Relaxed structures from a DFT study of Ag on S's site in free-standing monolayer 2H-MoS2

They can include metastable forms and reference structures, such as a clean host or a free molecule. Learned potentials proposed many of the starting structures, and made any amorphous part.

A slab (AgMo36S71, charge +2, net moment 1 μB), relaxed in r2SCAN+rVV10:
108
Lattice="19.0338 0 0 -9.5169 16.4837 0 0 0 19" pbc="T T F"
S 0.001 1.831 7.648
S 15.868 1.85 7.648
S -1.6 4.565 7.648
S 3.168 1.849 7.653
S 6.338 1.839 7.691
S 9.515 1.836 7.692
S 12.694 1.839 7.685
S 1.599 4.563 7.651
S 4.759 4.578 7.693
S 7.928 4.579 7.695
S 11.102 4.58 7.692
S 14.274 4.579 7.687
S -3.178 7.318 7.685
S 0 7.318 7.678
S 3.177 7.315 7.689
S 6.345 7.323 7.695
S 9.515 7.325 7.696
S 12.686 7.325 7.692
S -4.765 10.071 7.692
S -1.59 10.069 7.685
S 1.59 10.068 7.685
S 4.764 10.069 7.692
S 7.933 10.072 7.695
S 11.1 10.073 7.695
S -6.356 12.822 7.691
S -3.18 12.82 7.688
S -0.001 12.82 7.685
S 3.179 12.819 7.685
S 6.356 12.821 7.688
S 9.518 12.819 7.693
S -7.948 15.563 7.654
S -4.765 15.571 7.683
S -1.589 15.573 7.687
S 1.588 15.572 7.685
S 4.766 15.57 7.677
S 7.952 15.563 7.65
Mo 0 0.018 9.186
Mo 3.145 0.016 9.216
Mo 6.336 0.005 9.24
Mo 9.517 0.002 9.241
Mo 12.699 0.005 9.235
Mo 15.891 0.016 9.21
Mo -1.572 2.738 9.184
Mo 1.571 2.737 9.186
Mo 4.745 2.748 9.245
Mo 7.926 2.748 9.248
Mo 11.107 2.748 9.244
Mo 14.289 2.748 9.238
Mo -0.001 5.461 9.211
Mo 3.166 5.481 9.243
Mo 9.516 5.493 9.249
Mo 12.69 5.493 9.246
Mo 15.866 5.482 9.238
Mo -1.588 8.231 9.235
Mo 1.587 8.23 9.236
Mo 4.757 8.236 9.247
Mo 11.102 8.241 9.249
Mo 14.275 8.236 9.245
Mo -3.176 10.987 9.241
Mo 0 10.984 9.236
Mo 3.175 10.987 9.24
Mo 6.348 10.991 9.247
Mo 12.685 10.991 9.248
Mo -4.768 13.741 9.24
Mo -1.59 13.738 9.238
Mo 1.59 13.738 9.236
Mo 4.769 13.741 9.236
Mo 7.94 13.747 9.242
Mo 11.094 13.747 9.245
Mo 6.342 5.492 9.251
Mo 7.93 8.241 9.25
Mo 9.516 10.991 9.251
S 3.113 1.827 10.774
S 6.333 1.83 10.798
S 9.518 1.83 10.797
S 12.703 1.83 10.793
S 15.919 1.827 10.769
S -1.555 4.53 10.769
S 1.551 4.529 10.772
S 4.752 4.576 10.802
S 7.93 4.576 10.804
S 11.105 4.576 10.801
S 14.28 4.575 10.796
S -3.166 7.314 10.793
S -0.001 7.298 10.777
S 3.164 7.315 10.796
S 6.342 7.325 10.804
S 9.516 7.325 10.803
S 12.691 7.324 10.801
S -4.758 10.072 10.798
S -1.585 10.065 10.789
S 1.585 10.066 10.789
S 4.758 10.073 10.797
S 7.929 10.074 10.804
S 11.103 10.074 10.804
S -6.351 12.831 10.798
S -3.178 12.823 10.792
S 0.001 12.82 10.788
S 3.178 12.825 10.789
S 6.35 12.832 10.795
S 9.516 12.826 10.802
S -7.956 15.622 10.774
S -4.782 15.581 10.783
S -1.591 15.57 10.792
S 1.594 15.57 10.789
S 4.783 15.582 10.777
S 7.957 15.622 10.771
Ag 0.003 1.834 11.352

A slab (AgMo36S71, charge +1), relaxed in r2SCAN+rVV10:
108
Lattice="19.0338 0 0 -9.5169 16.4837 0 0 0 19" pbc="T T F"
S 0.001 1.831 7.655
S 3.173 1.85 7.661
S 6.344 1.839 7.705
S 9.517 1.837 7.711
S 12.691 1.839 7.704
S 15.862 1.85 7.66
S -1.602 4.569 7.66
S 1.603 4.569 7.661
S 4.764 4.581 7.707
S 7.933 4.581 7.715
S 11.102 4.582 7.714
S 14.27 4.582 7.706
S -3.178 7.321 7.704
S 0.001 7.323 7.694
S 3.18 7.321 7.705
S 6.349 7.325 7.715
S 9.517 7.326 7.718
S 12.686 7.326 7.714
S -4.763 10.07 7.711
S -1.589 10.071 7.703
S 1.59 10.07 7.703
S 4.764 10.07 7.711
S 7.933 10.07 7.715
S 11.102 10.07 7.715
S -6.352 12.817 7.705
S -3.176 12.819 7.704
S 0 12.82 7.704
S 3.177 12.819 7.703
S 6.353 12.817 7.704
S 9.518 12.814 7.707
S -7.946 15.558 7.661
S -4.76 15.569 7.695
S -1.586 15.572 7.704
S 1.587 15.571 7.703
S 4.762 15.569 7.694
S 7.948 15.558 7.66
Mo 0 0.015 9.192
Mo 3.145 0.016 9.225
Mo 15.891 0.016 9.224
Mo -1.573 2.739 9.192
Mo 1.573 2.739 9.192
Mo 0.001 5.461 9.224
Mo 6.338 0.005 9.256
Mo 9.518 0.002 9.262
Mo 12.697 0.005 9.255
Mo 4.747 2.749 9.257
Mo 7.928 2.749 9.268
Mo 11.107 2.749 9.268
Mo 14.288 2.749 9.256
Mo -3.167 5.483 9.256
Mo 3.168 5.483 9.257
Mo 6.345 5.494 9.271
Mo 9.517 5.494 9.274
Mo 12.69 5.494 9.27
Mo -4.758 8.237 9.268
Mo -1.587 8.232 9.255
Mo 1.588 8.232 9.255
Mo 4.759 8.237 9.268
Mo 7.931 8.241 9.274
Mo 11.103 8.241 9.274
Mo -6.347 10.991 9.268
Mo -3.174 10.988 9.262
Mo 0.001 10.985 9.258
Mo 3.175 10.988 9.262
Mo 6.349 10.991 9.268
Mo 9.517 10.989 9.27
Mo -7.938 13.746 9.257
Mo -4.766 13.739 9.256
Mo -1.589 13.738 9.258
Mo 1.59 13.738 9.258
Mo 4.768 13.739 9.255
Mo 7.939 13.746 9.256
S 3.113 1.827 10.783
S 6.332 1.83 10.816
S 9.518 1.83 10.822
S 12.703 1.83 10.815
S 15.921 1.827 10.783
S -1.553 4.529 10.782
S 1.553 4.529 10.783
S 4.753 4.575 10.819
S 7.929 4.576 10.828
S 11.106 4.576 10.828
S 14.282 4.575 10.818
S -3.164 7.314 10.816
S 0 7.297 10.796
S 3.165 7.315 10.816
S 6.342 7.325 10.828
S 9.517 7.326 10.831
S 12.692 7.325 10.828
S -4.757 10.073 10.822
S -1.584 10.066 10.813
S 1.585 10.066 10.813
S 4.758 10.074 10.822
S 7.93 10.076 10.828
S 11.104 10.076 10.828
S -6.35 12.832 10.816
S -3.177 12.825 10.813
S 0.001 12.82 10.812
S 3.178 12.825 10.813
S 6.351 12.832 10.816
S 9.517 12.827 10.819
S -7.957 15.621 10.783
S -4.783 15.582 10.796
S -1.592 15.57 10.813
S 1.594 15.57 10.813
S 4.784 15.582 10.795
S 7.958 15.621 10.783
Ag 0.002 1.831 11.345

A slab (AgMo36S71, charge +1, net moment 2 μB), relaxed in r2SCAN+rVV10:
108
Lattice="19.0338 0 0 -9.5169 16.4837 0 0 0 19" pbc="T T F"
S -0.001 1.841 7.687
S 3.211 1.826 7.664
S 6.359 1.83 7.72
S 9.517 1.832 7.729
S 12.675 1.83 7.722
S 15.822 1.826 7.666
S -1.593 4.591 7.682
S 1.592 4.589 7.682
S 4.77 4.584 7.72
S 7.937 4.582 7.733
S 11.098 4.582 7.735
S 14.264 4.584 7.723
S -3.182 7.328 7.729
S 0 7.335 7.721
S 3.182 7.328 7.727
S 6.35 7.331 7.739
S 9.518 7.333 7.744
S 12.685 7.331 7.741
S -4.765 10.076 7.742
S -1.589 10.073 7.734
S 1.588 10.073 7.733
S 4.766 10.077 7.741
S 7.936 10.078 7.747
S 11.099 10.078 7.748
S -6.353 12.821 7.738
S -3.174 12.814 7.733
S 0 12.817 7.732
S 3.175 12.815 7.732
S 6.354 12.821 7.738
S 9.517 12.824 7.744
S -7.947 15.564 7.697
S -4.75 15.558 7.717
S -1.581 15.562 7.726
S 1.582 15.562 7.727
S 4.751 15.559 7.718
S 7.947 15.564 7.699
Mo 0.001 0.037 9.233
Mo 3.162 0.009 9.248
Mo 15.872 0.009 9.25
Mo 1.636 2.713 9.181
Mo 17.398 2.715 9.181
Mo 0 5.485 9.249
Mo 9.517 0 9.283
Mo 4.763 2.746 9.264
Mo 7.931 2.745 9.285
Mo 11.103 2.745 9.286
Mo 14.271 2.745 9.266
Mo 3.167 5.481 9.266
Mo 6.35 5.492 9.286
Mo 9.517 5.499 9.294
Mo 12.685 5.492 9.289
Mo 15.867 5.481 9.268
Mo -4.759 8.244 9.294
Mo -1.591 8.234 9.282
Mo 1.591 8.234 9.281
Mo 4.759 8.243 9.292
Mo 7.93 8.244 9.3
Mo 11.104 8.244 9.301
Mo -3.171 10.986 9.292
Mo 0 10.988 9.288
Mo 3.171 10.986 9.291
Mo 6.35 10.994 9.299
Mo 9.517 10.999 9.304
Mo 12.684 10.994 9.3
Mo -4.76 13.739 9.284
Mo -1.589 13.733 9.285
Mo 1.589 13.733 9.285
Mo 4.761 13.739 9.284
Mo -7.935 13.752 9.29
Mo 7.935 13.753 9.29
Mo -3.168 16.481 9.274
Mo 3.169 16.481 9.276
S 3.143 1.82 10.807
S 6.337 1.829 10.83
S 9.516 1.829 10.84
S 12.696 1.828 10.832
S 15.892 1.821 10.808
S -1.561 4.509 10.786
S 1.562 4.508 10.784
S 4.753 4.571 10.826
S 7.93 4.575 10.844
S 11.103 4.575 10.845
S 14.281 4.57 10.828
S -3.167 7.307 10.836
S 0.001 7.304 10.821
S 3.167 7.307 10.834
S 6.341 7.321 10.847
S 12.693 7.321 10.85
S -1.584 10.065 10.842
S 1.585 10.064 10.841
S 4.758 10.074 10.849
S -6.347 12.838 10.846
S -3.175 12.823 10.842
S 0 12.82 10.841
S 3.175 12.822 10.842
S 6.348 12.837 10.846
S -7.949 15.636 10.813
S -4.77 15.579 10.819
S -1.589 15.568 10.836
S 1.588 15.567 10.837
S 4.771 15.578 10.821
S 7.952 15.635 10.813
S 9.517 7.327 10.854
S -4.757 10.074 10.85
S 7.931 10.078 10.857
S 11.103 10.078 10.858
S 9.517 12.839 10.85
Ag 0.002 1.876 11.336

A slab (AgMo36S71, net moment 1 μB), relaxed in r2SCAN+rVV10:
108
Lattice="19.0338 0 0 -9.5169 16.4837 0 0 0 19" pbc="T T F"
S -0.002 1.838 7.68
S 3.2 1.835 7.672
S 6.355 1.833 7.727
S 9.516 1.832 7.736
S 12.676 1.831 7.723
S 15.825 1.826 7.663
S -1.595 4.598 7.675
S 1.595 4.58 7.69
S 4.766 4.583 7.733
S 7.932 4.583 7.743
S 11.097 4.583 7.739
S 14.264 4.585 7.722
S -3.179 7.331 7.729
S 0.003 7.327 7.727
S 3.179 7.323 7.739
S 12.683 7.333 7.743
S -4.764 10.075 7.745
S -1.587 10.072 7.738
S 1.591 10.07 7.741
S -6.352 12.821 7.742
S -3.172 12.815 7.736
S 0.002 12.815 7.738
S 3.175 12.814 7.74
S 6.354 12.821 7.746
S 9.517 12.824 7.749
S -7.943 15.564 7.698
S -4.75 15.56 7.72
S -1.582 15.563 7.731
S 1.584 15.563 7.732
S 4.753 15.558 7.723
S 7.946 15.568 7.703
S 6.347 7.33 7.751
S 9.515 7.332 7.752
S 4.764 10.072 7.752
S 7.933 10.077 7.756
S 11.099 10.078 7.753
Mo 0.015 0.034 9.232
Mo 1.616 2.709 9.198
Mo 17.406 2.735 9.175
Mo 3.164 0.012 9.253
Mo 6.346 0 9.281
Mo 12.689 0.001 9.281
Mo 15.871 0.014 9.254
Mo 4.758 2.741 9.275
Mo 7.931 2.746 9.293
Mo 11.103 2.747 9.29
Mo 14.273 2.743 9.265
Mo -0.001 5.471 9.255
Mo 3.169 5.48 9.28
Mo 6.345 5.493 9.299
Mo 9.516 5.495 9.302
Mo 12.687 5.495 9.291
Mo 15.862 5.488 9.267
Mo -4.758 8.24 9.297
Mo -1.586 8.234 9.286
Mo 1.586 8.234 9.291
Mo 4.757 8.237 9.305
Mo 7.931 8.245 9.311
Mo 11.103 8.246 9.307
Mo -6.347 10.995 9.304
Mo -3.172 10.987 9.296
Mo 0.001 10.984 9.295
Mo 3.173 10.987 9.302
Mo 6.348 10.995 9.309
Mo 9.517 10.997 9.311
Mo -4.759 13.738 9.288
Mo -1.586 13.734 9.29
Mo 1.588 13.734 9.292
Mo 4.762 13.738 9.292
Mo -7.935 13.753 9.294
Mo 7.939 13.754 9.296
Mo 0 16.482 9.289
S 3.137 1.817 10.818
S 6.336 1.827 10.841
S 9.518 1.828 10.847
S 12.7 1.831 10.837
S 15.9 1.831 10.807
S -1.567 4.513 10.792
S 1.557 4.504 10.798
S 4.751 4.567 10.841
S 14.283 4.57 10.829
S -3.165 7.308 10.841
S -0.001 7.296 10.829
S 3.162 7.306 10.849
S -1.585 10.063 10.848
S -3.174 12.823 10.847
S 0 12.819 10.848
S -7.942 15.634 10.821
S -4.771 15.579 10.825
S -1.589 15.568 10.843
S 1.591 15.569 10.843
S 4.775 15.581 10.827
S 7.957 15.64 10.815
S 7.93 4.574 10.855
S 11.107 4.575 10.851
S 6.342 7.321 10.862
S 9.518 7.325 10.863
S 12.693 7.322 10.855
S -4.756 10.073 10.855
S 1.584 10.064 10.852
S 4.757 10.073 10.861
S 7.931 10.079 10.867
S 11.106 10.079 10.864
S -6.347 12.838 10.851
S 3.175 12.824 10.851
S 6.35 12.84 10.855
S 9.518 12.84 10.857
Ag -0.01 1.864 11.337

A slab (AgMo36S71, charge +1), relaxed in HSE06:
108
Lattice="18.902 0 0 -9.451 16.3696 0 0 0 19" pbc="T T F"
S 0 1.819 7.625
S 3.146 1.841 7.631
S 15.757 1.841 7.63
S -1.592 4.533 7.63
S 1.591 4.532 7.631
S -7.897 15.454 7.631
S 7.898 15.453 7.631
S 6.298 1.828 7.67
S 9.451 1.825 7.675
S 12.603 1.827 7.669
S 4.729 4.55 7.672
S 14.172 4.55 7.672
S 7.877 4.55 7.679
S 11.025 4.55 7.679
S -3.157 7.27 7.669
S 0 7.272 7.658
S 3.157 7.27 7.669
S 6.304 7.275 7.679
S 9.451 7.275 7.682
S 12.598 7.275 7.679
S -4.731 10.001 7.675
S -1.578 10.001 7.667
S 1.578 10.001 7.667
S 4.73 10.001 7.675
S 7.878 10 7.679
S 11.024 10.001 7.679
S -6.309 12.729 7.67
S -3.154 12.731 7.667
S 0 12.732 7.667
S 3.154 12.731 7.667
S 6.309 12.729 7.669
S 9.451 12.726 7.672
S -4.73 15.462 7.659
S -1.577 15.464 7.667
S 1.576 15.464 7.667
S 4.73 15.462 7.658
Mo 0 0.021 9.158
Mo 3.122 0.017 9.184
Mo 6.293 0.006 9.211
Mo 9.451 0.002 9.217
Mo 12.609 0.006 9.21
Mo 15.78 0.016 9.183
Mo -1.558 2.719 9.157
Mo 1.557 2.719 9.158
Mo 4.713 2.731 9.214
Mo 7.872 2.73 9.224
Mo 11.03 2.73 9.224
Mo 14.189 2.731 9.213
Mo -0.001 5.425 9.183
Mo 3.145 5.445 9.214
Mo 15.755 5.446 9.213
Mo 6.3 5.456 9.227
Mo 9.451 5.456 9.23
Mo 12.602 5.456 9.226
Mo -1.577 8.176 9.211
Mo 1.576 8.176 9.211
Mo 4.725 8.181 9.224
Mo 7.876 8.184 9.23
Mo 11.026 8.185 9.23
Mo 14.177 8.181 9.224
Mo -3.152 10.912 9.217
Mo 0 10.91 9.213
Mo 3.152 10.912 9.217
Mo 6.304 10.915 9.224
Mo 9.451 10.913 9.227
Mo 12.598 10.915 9.224
Mo -4.734 13.645 9.211
Mo -1.578 13.643 9.213
Mo 1.578 13.643 9.213
Mo 4.734 13.645 9.211
Mo 7.884 13.65 9.214
Mo 11.018 13.65 9.214
S 3.095 1.814 10.735
S 15.807 1.814 10.734
S -1.544 4.504 10.735
S 1.542 4.503 10.735
S 0 7.248 10.744
S -7.899 15.51 10.735
S -4.75 15.474 10.744
S 4.75 15.474 10.743
S 7.898 15.51 10.735
S 6.288 1.818 10.765
S 9.451 1.817 10.769
S 12.614 1.817 10.764
S 4.72 4.544 10.768
S 7.874 4.545 10.776
S 11.028 4.545 10.776
S 14.182 4.544 10.768
S -3.143 7.265 10.764
S 3.142 7.265 10.764
S 6.297 7.275 10.776
S 9.451 7.275 10.779
S 12.604 7.275 10.776
S -4.724 10.004 10.77
S -1.574 9.997 10.761
S 1.574 9.997 10.761
S 4.724 10.004 10.769
S 7.875 10.006 10.776
S 11.027 10.006 10.776
S -6.306 12.743 10.765
S -3.155 12.736 10.761
S 0 12.732 10.759
S 3.156 12.737 10.76
S 6.306 12.743 10.764
S 9.451 12.738 10.768
S -1.582 15.462 10.761
S 1.582 15.462 10.76
Ag 0.004 1.819 11.375

A slab (AgMo36S71, net moment 1 μB), relaxed in HSE06:
108
Lattice="18.902 0 0 -9.451 16.3696 0 0 0 19" pbc="T T F"
S -0.001 1.828 7.649
S 3.176 1.822 7.638
S 15.721 1.818 7.633
S -1.582 4.559 7.649
S 6.31 1.82 7.687
S 9.45 1.819 7.694
S 12.59 1.819 7.685
S 1.583 4.55 7.657
S 4.732 4.551 7.692
S 7.878 4.551 7.7
S 11.022 4.551 7.699
S 14.168 4.551 7.688
S -3.156 7.277 7.693
S 0.001 7.273 7.69
S 3.156 7.273 7.697
S 6.304 7.279 7.707
S 9.45 7.281 7.71
S 12.597 7.281 7.704
S -4.731 10.005 7.706
S -1.577 10.001 7.698
S 1.578 10 7.699
S 4.732 10.004 7.708
S 7.879 10.008 7.713
S 11.023 10.009 7.712
S -6.311 12.734 7.703
S -3.152 12.727 7.696
S 0.001 12.727 7.695
S 3.153 12.726 7.697
S 6.312 12.734 7.704
S 9.451 12.736 7.71
S -7.896 15.461 7.669
S -4.72 15.453 7.682
S -1.572 15.456 7.69
S 1.573 15.456 7.69
S 4.722 15.453 7.683
S 7.897 15.462 7.671
Mo 17.29 2.704 9.147
Mo 0.006 0.042 9.199
Mo 3.141 0.011 9.211
Mo 6.302 0 9.233
Mo 12.601 0.001 9.233
Mo 15.762 0.011 9.211
Mo 1.607 2.694 9.159
Mo 4.726 2.722 9.228
Mo 7.876 2.727 9.243
Mo 11.025 2.727 9.242
Mo 14.174 2.723 9.224
Mo 0 5.435 9.216
Mo 3.15 5.445 9.232
Mo 15.752 5.448 9.227
Mo 6.302 5.455 9.248
Mo 12.599 5.456 9.245
Mo -1.576 8.177 9.24
Mo 1.576 8.177 9.242
Mo -3.151 10.912 9.248
Mo 0 10.908 9.245
Mo 3.151 10.911 9.249
Mo -4.728 13.643 9.24
Mo -1.576 13.639 9.241
Mo 1.576 13.64 9.241
Mo 4.729 13.643 9.241
Mo -7.882 13.658 9.249
Mo 7.884 13.659 9.25
Mo 0 16.368 9.239
Mo 9.451 5.457 9.252
Mo -4.725 8.183 9.25
Mo 4.725 8.182 9.253
Mo 7.876 8.188 9.259
Mo 11.026 8.188 9.258
Mo -6.304 10.919 9.256
Mo 6.304 10.919 9.257
Mo 9.451 10.92 9.262
S -1.558 4.486 10.746
S 1.554 4.483 10.749
S 3.122 1.805 10.768
S 6.294 1.815 10.784
S 9.451 1.815 10.789
S 12.608 1.817 10.782
S 15.781 1.811 10.762
S 4.72 4.538 10.784
S 7.875 4.543 10.796
S 11.028 4.543 10.794
S 14.182 4.538 10.779
S -3.144 7.259 10.788
S 0 7.25 10.776
S 3.143 7.259 10.791
S 6.298 7.271 10.801
S 9.451 7.274 10.804
S 12.605 7.271 10.799
S -4.723 10.004 10.798
S -1.574 9.996 10.791
S 1.574 9.996 10.792
S 4.724 10.004 10.8
S 7.875 10.008 10.808
S 11.028 10.008 10.807
S -6.303 12.748 10.796
S -3.151 12.735 10.79
S 0 12.731 10.789
S 3.152 12.735 10.791
S 6.304 12.749 10.797
S 9.452 12.748 10.804
S -7.888 15.523 10.769
S -4.736 15.47 10.771
S -1.578 15.46 10.785
S 1.579 15.461 10.785
S 4.738 15.471 10.771
S 7.894 15.526 10.768
Ag -0.009 1.86 11.367

A slab (AgMo36S71, charge -1, net moment 2 μB), relaxed in r2SCAN+rVV10:
108
Lattice="19.0338 0 0 -9.5169 16.4837 0 0 0 19" pbc="T T F"
S 0 1.831 7.699
S 3.203 1.822 7.692
S 15.833 1.822 7.693
S -1.592 4.609 7.693
S 1.593 4.609 7.693
S 4.765 4.582 7.748
S 14.27 4.582 7.749
S 0 7.343 7.741
S 6.338 12.812 7.75
S 9.518 12.814 7.749
S -7.908 15.547 7.693
S 7.907 15.546 7.692
S -4.743 15.559 7.74
S 4.744 15.559 7.74
S 6.356 1.83 7.75
S 9.517 1.831 7.764
S 12.679 1.83 7.75
S 7.934 4.579 7.766
S 11.101 4.579 7.766
S -3.176 7.336 7.75
S 3.177 7.336 7.75
S 6.346 7.328 7.766
S 9.517 7.326 7.771
S 12.688 7.328 7.766
S -4.758 10.073 7.765
S -1.586 10.08 7.758
S 1.587 10.08 7.758
S 4.758 10.073 7.764
S 7.93 10.071 7.766
S 11.105 10.071 7.766
S -6.338 12.812 7.75
S -3.166 12.817 7.758
S 0 12.82 7.762
S 3.167 12.817 7.758
S -1.58 15.564 7.758
S 1.58 15.564 7.758
Mo 1.612 2.761 9.199
Mo 17.424 2.761 9.2
Mo 9.515 16.455 9.198
Mo 3.171 0.002 9.271
Mo 15.864 0.001 9.271
Mo 4.755 2.74 9.289
Mo 7.93 2.745 9.318
Mo 11.106 2.745 9.318
Mo 14.28 2.74 9.289
Mo -3.164 5.494 9.29
Mo 0 5.492 9.272
Mo 3.165 5.494 9.289
Mo 6.343 5.493 9.315
Mo 9.517 5.493 9.325
Mo 12.692 5.493 9.315
Mo -4.755 8.241 9.318
Mo -1.585 8.245 9.306
Mo 1.586 8.245 9.306
Mo 4.756 8.241 9.318
Mo 7.93 8.242 9.325
Mo 11.105 8.242 9.325
Mo -6.343 10.992 9.318
Mo -3.17 10.99 9.318
Mo 0.001 10.99 9.316
Mo 3.171 10.99 9.318
Mo 6.344 10.991 9.318
Mo 9.517 10.992 9.315
Mo -7.926 13.743 9.289
Mo -4.755 13.735 9.306
Mo -1.585 13.736 9.316
Mo 1.586 13.736 9.316
Mo 4.756 13.735 9.305
Mo 7.927 13.743 9.289
Mo -3.169 16.481 9.305
Mo 0 16.481 9.318
Mo 3.17 16.481 9.305
S 3.117 1.829 10.82
S 15.918 1.829 10.821
S -1.556 4.531 10.821
S 1.556 4.531 10.82
S 0.001 7.31 10.846
S -7.957 15.619 10.819
S -4.772 15.576 10.846
S 4.772 15.575 10.846
S 7.956 15.617 10.82
S 6.328 1.828 10.861
S 9.518 1.829 10.873
S 12.706 1.828 10.861
S 4.741 4.569 10.85
S 7.925 4.575 10.875
S 11.11 4.575 10.875
S 14.293 4.568 10.851
S -3.161 7.313 10.862
S 3.162 7.313 10.861
S 6.339 7.322 10.875
S 9.517 7.326 10.88
S 12.696 7.322 10.875
S -4.756 10.074 10.874
S -1.584 10.069 10.87
S 1.585 10.069 10.87
S 4.757 10.074 10.873
S 7.931 10.08 10.875
S 11.103 10.081 10.875
S -6.35 12.836 10.862
S -3.175 12.823 10.87
S 0.001 12.82 10.873
S 3.176 12.824 10.87
S 6.35 12.836 10.861
S 9.518 12.841 10.85
S -1.59 15.569 10.87
S 1.591 15.568 10.87
Ag 0.003 1.83 11.308

A slab (AgMo36S71, charge -1), relaxed in r2SCAN+rVV10:
108
Lattice="19.0338 0 0 -9.5169 16.4837 0 0 0 19" pbc="T T F"
S 0.01 1.84 7.695
S 3.226 1.828 7.676
S 6.367 1.832 7.732
S 9.522 1.831 7.749
S 12.68 1.83 7.742
S 15.827 1.824 7.685
S -1.579 4.551 7.724
S 1.609 4.62 7.681
S 4.783 4.592 7.725
S -0.001 7.327 7.735
S 3.184 7.342 7.734
S 1.581 10.073 7.746
S -0.01 12.812 7.748
S 3.16 12.81 7.741
S 6.342 12.817 7.746
S 4.727 15.549 7.719
S 7.914 15.549 7.691
S -7.953 15.591 7.725
S -4.754 15.563 7.732
S -1.587 15.561 7.743
S 1.572 15.56 7.739
S 7.948 4.584 7.751
S 11.113 4.581 7.76
S 14.282 4.574 7.756
S -3.171 7.31 7.759
S 6.358 7.339 7.753
S 9.529 7.334 7.767
S 12.695 7.326 7.771
S -4.763 10.071 7.77
S -1.594 10.067 7.757
S 4.762 10.078 7.751
S 7.939 10.083 7.763
S 11.105 10.081 7.772
S -6.358 12.831 7.76
S -3.18 12.814 7.756
S 9.517 12.832 7.76
Mo 18.932 0.035 9.238
Mo 17.411 2.642 9.229
Mo 1.648 2.771 9.164
Mo 3.18 0.031 9.267
Mo 6.345 0 9.292
Mo 7.937 2.747 9.302
Mo 11.106 2.743 9.308
Mo 14.278 2.728 9.294
Mo 4.774 2.75 9.269
Mo -3.155 5.467 9.302
Mo 0.029 5.479 9.27
Mo 3.184 5.502 9.27
Mo 6.356 5.501 9.297
Mo 9.527 5.496 9.316
Mo 12.699 5.487 9.319
Mo -4.75 8.234 9.324
Mo -1.581 8.231 9.307
Mo 1.587 8.238 9.294
Mo 4.762 8.246 9.304
Mo 11.11 8.247 9.326
Mo 7.937 8.25 9.317
Mo -6.347 11.002 9.324
Mo -3.174 10.987 9.317
Mo -0.004 10.984 9.306
Mo 3.168 10.986 9.303
Mo 6.344 10.996 9.31
Mo 9.516 11.004 9.321
Mo -4.763 13.745 9.306
Mo -1.591 13.734 9.305
Mo 1.578 13.73 9.298
Mo 4.746 13.731 9.291
Mo -7.945 13.768 9.304
Mo 7.919 13.753 9.299
Mo -0.004 16.479 9.301
Mo 3.16 16.475 9.29
Mo 6.323 16.474 9.258
S 6.338 1.832 10.847
S 15.887 1.779 10.849
S 3.136 1.854 10.811
S -1.534 4.473 10.803
S 1.589 4.524 10.808
S 4.759 4.577 10.831
S 0.009 7.297 10.843
S 3.169 7.316 10.849
S -4.775 15.588 10.841
S 4.75 15.564 10.834
S 7.9 15.625 10.85
S -7.988 15.671 10.806
S 9.517 1.825 10.859
S 12.696 1.817 10.854
S 7.932 4.577 10.86
S 11.111 4.571 10.87
S 14.296 4.556 10.86
S -3.151 7.298 10.866
S 6.345 7.327 10.861
S 9.52 7.328 10.875
S 12.699 7.319 10.878
S -4.756 10.074 10.876
S -1.584 10.063 10.865
S 1.584 10.063 10.857
S 4.754 10.075 10.861
S 7.928 10.085 10.872
S 11.103 10.086 10.879
S -3.178 12.826 10.864
S -0.004 12.817 10.859
S 3.165 12.819 10.854
S 6.337 12.836 10.856
S -6.357 12.854 10.867
S 9.51 12.853 10.864
S -1.594 15.569 10.855
S 1.581 15.562 10.853
Ag 0.066 1.878 11.324
